Relaxed crystal structures

Li2CdSb (Fm-3m), relaxed in r2SCAN:
{"group": "Fm-3m", "cell": {"a": 6.767}, "sites": [["Sb", "4a", 0, 0, 0], ["Cd", "4b", 0.5, 0.5, 0.5], ["Li", "8c", 0.25, 0.25, 0.25]]}

Li2RhCd (F-43m), relaxed in r2SCAN:
{"group": "F-43m", "cell": {"a": 6.254}, "sites": [["Rh", "4a", 0, 0, 0], ["Cd", "4c", 0.25, 0.25, 0.25], ["Li", "4b", 0.5, 0.5, 0.5], ["Li", "4d", 0.75, 0.75, 0.75]]}

LiRhCd2 (Fm-3m), relaxed in r2SCAN:
{"group": "Fm-3m", "cell": {"a": 6.419}, "sites": [["Li", "4a", 0, 0, 0], ["Rh", "4b", 0.5, 0.5, 0.5], ["Cd", "8c", 0.25, 0.25, 0.25]]}

Li3RhCd3Ge (Pmm2), relaxed in r2SCAN:
{"group": "Pmm2", "cell": {"a": 4.21, "b": 4.39, "c": 7.153}, "sites": [["Ge", "1a", 0, 0, 0], ["Li", "1d", 0.5, 0.5, -0.0115], ["Rh", "1c", 0.5, 0, 0.1817], ["Li", "1b", 0, 0.5, 0.1951], ["Cd", "1a", 0, 0, 0.4437], ["Cd", "1d", 0.5, 0.5, 0.442], ["Cd", "1b", 0, 0.5, 0.7338], ["Li", "1c", 0.5, 0, 0.7512]]}

Li7Rh2Cd4Ge3 (P-4m2), relaxed in r2SCAN:
{"group": "P-4m2", "cell": {"a": 4.256, "c": 13.8}, "sites": [["Ge", "1a", 0, 0, 0], ["Li", "1b", 0.5, 0.5, 0], ["Rh", "2g", 0, 0.5, 0.1094], ["Li", "2g", 0, 0.5, 0.8998], ["Ge", "2f", 0.5, 0.5, 0.206], ["Li", "2e", 0, 0, 0.2148], ["Cd", "2g", 0, 0.5, 0.6518], ["Li", "2g", 0, 0.5, 0.3392], ["Cd", "1c", 0.5, 0.5, 0.5], ["Cd", "1d", 0, 0, 0.5]]}

IrGe (Pnma), no spin, relaxed in r2SCAN:
{"group": "Pnma", "cell": {"a": 5.573, "b": 3.562, "c": 6.294}, "sites": [["Ir", "4c", 0.0014, 0.25, 0.2093], ["Ge", "4c", 0.193, 0.25, 0.5772]]}
